Relaxed structures from a DFT study of the reaction SiHCl3(g) → SiHCl2* + Cl* (dissociative adsorption) at two neighbouring top atoms (bare Si and bare Si) on otherwise H-covered 4H-SiC(0001)

They can include metastable forms and reference structures, such as a clean host or a free molecule. Learned potentials proposed many of the starting structures, and made any amorphous part.

A slab (C48Cl3H23Si49), relaxed in r2SCAN+rVV10 with the first 36 atoms held:
123
Lattice="10.6518 0 0 -5.3259 9.2247 0 0 0 25" pbc="T T F"
H 1.775 0 6
H 7.101 0 6
H -0.888 1.538 6
H 4.438 1.538 6
H 1.775 3.075 6
H 7.101 3.075 6
H -0.888 4.612 6
H 4.438 4.612 6
H -3.551 6.15 6
H 1.775 6.15 6
H -0.888 7.687 6
H 4.438 7.687 6
C 1.775 0 7.08
C 7.101 0 7.08
C -0.888 1.538 7.08
C 4.438 1.538 7.08
C 1.775 3.075 7.08
C 7.101 3.075 7.08
C -0.888 4.612 7.08
C 4.438 4.612 7.08
C -3.551 6.15 7.08
C 1.775 6.15 7.08
C -0.888 7.687 7.08
C 4.438 7.687 7.08
Si 3.551 0 7.707
Si 8.877 0 7.707
Si 0.888 1.538 7.707
Si 6.213 1.538 7.707
Si -1.775 3.075 7.707
Si 3.551 3.075 7.707
Si 0.888 4.612 7.707
Si 6.213 4.612 7.707
Si -1.775 6.15 7.707
Si 3.551 6.15 7.707
Si -4.438 7.687 7.707
Si 0.888 7.687 7.707
C 3.549 0.001 9.59
C 8.879 0 9.589
C 0.888 1.536 9.591
C 6.213 1.536 9.588
C -1.774 3.075 9.588
C 3.548 3.073 9.589
C 0.888 4.611 9.589
C 6.212 4.613 9.587
C -1.775 6.152 9.588
C 3.551 6.15 9.588
C -4.438 7.689 9.59
C 0.887 7.688 9.589
Si 0.002 0 10.229
Si 5.322 0 10.225
Si 2.662 1.536 10.228
Si 7.989 1.537 10.219
Si 0.002 3.073 10.225
Si 5.325 3.073 10.217
Si -2.663 4.613 10.216
Si 2.663 4.613 10.221
Si 0.001 6.149 10.22
Si 5.326 6.153 10.223
Si -2.664 7.69 10.227
Si 2.663 7.688 10.222
C 0.003 0 12.125
C 5.319 -0.001 12.117
C 2.661 1.536 12.124
C 7.991 1.537 12.105
C 0.004 3.071 12.119
C 5.324 3.072 12.102
C -2.663 4.614 12.099
C 2.663 4.613 12.11
C 0.002 6.149 12.108
C 5.327 6.155 12.114
C -2.664 7.691 12.12
C 2.662 7.688 12.11
Si 8.875 0 12.74
Si 6.215 1.537 12.73
Si -1.777 3.078 12.729
Si 3.551 3.077 12.736
Si 0.889 4.614 12.737
Si 6.212 4.609 12.722
Si -1.774 6.149 12.73
Si 3.55 6.151 12.738
Si 0.887 7.688 12.737
Si 3.545 0.001 12.763
Si 0.89 1.532 12.76
Si -4.435 7.69 12.758
C 8.876 0 14.622
C 6.22 1.537 14.604
C -1.78 3.083 14.604
C 3.549 3.081 14.623
C 0.889 4.614 14.628
C 6.209 4.602 14.592
C -1.772 6.148 14.605
C 3.55 6.151 14.621
C 0.887 7.688 14.617
C 3.547 0.003 14.667
C 0.889 1.538 14.67
C -4.433 7.684 14.657
Si 7.098 0.002 15.238
Si 4.457 1.551 15.246
Si 9.74 1.551 15.245
Si 1.781 3.087 15.219
Si 7.1 3.075 15.226
Si -0.895 4.613 15.238
Si 4.447 4.618 15.237
Si 7.107 6.118 15.223
Si 1.777 6.159 15.246
Si -0.883 7.675 15.244
Si 4.432 7.685 15.247
Si -3.552 9.221 15.336
H 7.089 0.007 16.729
H 4.523 1.61 16.722
H 9.666 1.582 16.719
H 7.096 3.081 16.715
H -0.921 4.627 16.725
H 4.489 4.63 16.724
H 7.131 6.005 16.699
H 1.772 6.188 16.733
H -0.875 7.627 16.732
H 4.416 7.678 16.738
Cl 1.806 3.133 17.289
Si -3.582 8.936 17.783
H -3.659 7.49 18.049
Cl 3.429 0.323 18.786
Cl 0.143 0.472 18.825
